Relaxed structures: Pt4AgPdGe2

In Pt4AgPdGe2, every Ge atom was replaced by Si or Pb. Each began in the structure of Pt4AgPdGe2, and the atoms and the lattice relaxed within its symmetry.

Pt4AgPdGe2 (Cm), relaxed in HSE12s+SOC:
{"group": "Cm", "cell": {"a": 7.7, "b": 7.834, "c": 5.557, "beta": 132.76}, "sites": [["Ag", "2a", 0.2795, 0, 0.9481], ["Ge", "2a", 0.2482, 0.5, 0.5257], ["Ge", "2a", 0.2687, 0, 0.4759], ["Pd", "2a", 0.2045, 0.5, 0.0492], ["Pt", "4b", 0.0024, 0.268, 0.4989], ["Pt", "4b", 0.4972, 0.3054, 0.0017]]}

Pt4AgPdSi2 (Cm), relaxed in HSE06:
{"group": "Cm", "cell": {"a": 7.813, "b": 7.838, "c": 5.462, "beta": 133.98}, "sites": [["Ag", "2a", 0.2681, 0, 0.9098], ["Pd", "2a", 0.2096, 0.5, 0.0811], ["Pt", "4b", 0.0001, 0.1869, 0.0042], ["Pt", "4b", 0.0022, 0.2805, 0.4986], ["Si", "2a", 0.2346, 0.5, 0.531], ["Si", "2a", 0.2829, 0, 0.4724]]}

Pt4AgPdSi2 (Cm), relaxed in HSE12s+SOC:
{"group": "Cm", "cell": {"a": 7.785, "b": 7.838, "c": 5.451, "beta": 133.96}, "sites": [["Ag", "2a", 0.2676, 0, 0.9089], ["Pd", "2a", 0.2097, 0.5, 0.083], ["Pt", "4b", 0.0001, 0.1869, 0.0041], ["Pt", "4b", 0.0024, 0.2806, 0.4986], ["Si", "2a", 0.2347, 0.5, 0.5319], ["Si", "2a", 0.283, 0, 0.4708]]}

Pt4AgPdPb2 (I4/mmm), relaxed in HSE06:
{"group": "I4/mmm", "cell": {"a": 5.836, "c": 8.095}, "sites": [["Ag", "2b", 0, 0, 0.5], ["Pb", "4c", 0, 0.5, 0], ["Pd", "2a", 0, 0, 0], ["Pt", "8f", 0.25, 0.25, 0.25]]}

Pt4AgPdPb2 (I4/mmm), relaxed in HSE12s+SOC:
{"group": "I4/mmm", "cell": {"a": 5.821, "c": 8.073}, "sites": [["Ag", "2b", 0, 0, 0.5], ["Pb", "4c", 0, 0.5, 0], ["Pd", "2a", 0, 0, 0], ["Pt", "8f", 0.25, 0.25, 0.25]]}

Pt4AgPdPb2 (C2/m), held on the lattice of Pt4AgPdGe2, relaxed in PBEsol:
{"group": "C2/m", "cell": {"a": 7.618, "b": 7.779, "c": 5.561, "beta": 132.5}, "sites": [["Ag", "2a", 0, 0, 0], ["Pb", "2c", 0, 0, 0.5], ["Pb", "2d", 0, 0.5, 0.5], ["Pd", "2b", 0, 0.5, 0], ["Pt", "4e", 0.25, 0.25, 0], ["Pt", "4f", 0.25, 0.25, 0.5]]}

Pt4AgPdPb2 (C2/m), held on the lattice of Pt4AgPdGe2, relaxed in HSE06:
{"group": "C2/m", "cell": {"a": 7.73, "b": 7.839, "c": 5.569, "beta": 132.82}, "sites": [["Ag", "2a", 0, 0, 0], ["Pb", "2c", 0, 0, 0.5], ["Pb", "2d", 0, 0.5, 0.5], ["Pd", "2b", 0, 0.5, 0], ["Pt", "4e", 0.25, 0.25, 0], ["Pt", "4f", 0.25, 0.25, 0.5]]}

Pt4AgPdPb2 (C2/m), held on the lattice of Pt4AgPdGe2, relaxed in HSE12s+SOC:
{"group": "C2/m", "cell": {"a": 7.696, "b": 7.834, "c": 5.558, "beta": 132.75}, "sites": [["Ag", "2a", 0, 0, 0], ["Pb", "2c", 0, 0, 0.5], ["Pb", "2d", 0, 0.5, 0.5], ["Pd", "2b", 0, 0.5, 0], ["Pt", "4e", 0.25, 0.25, 0], ["Pt", "4f", 0.25, 0.25, 0.5]]}
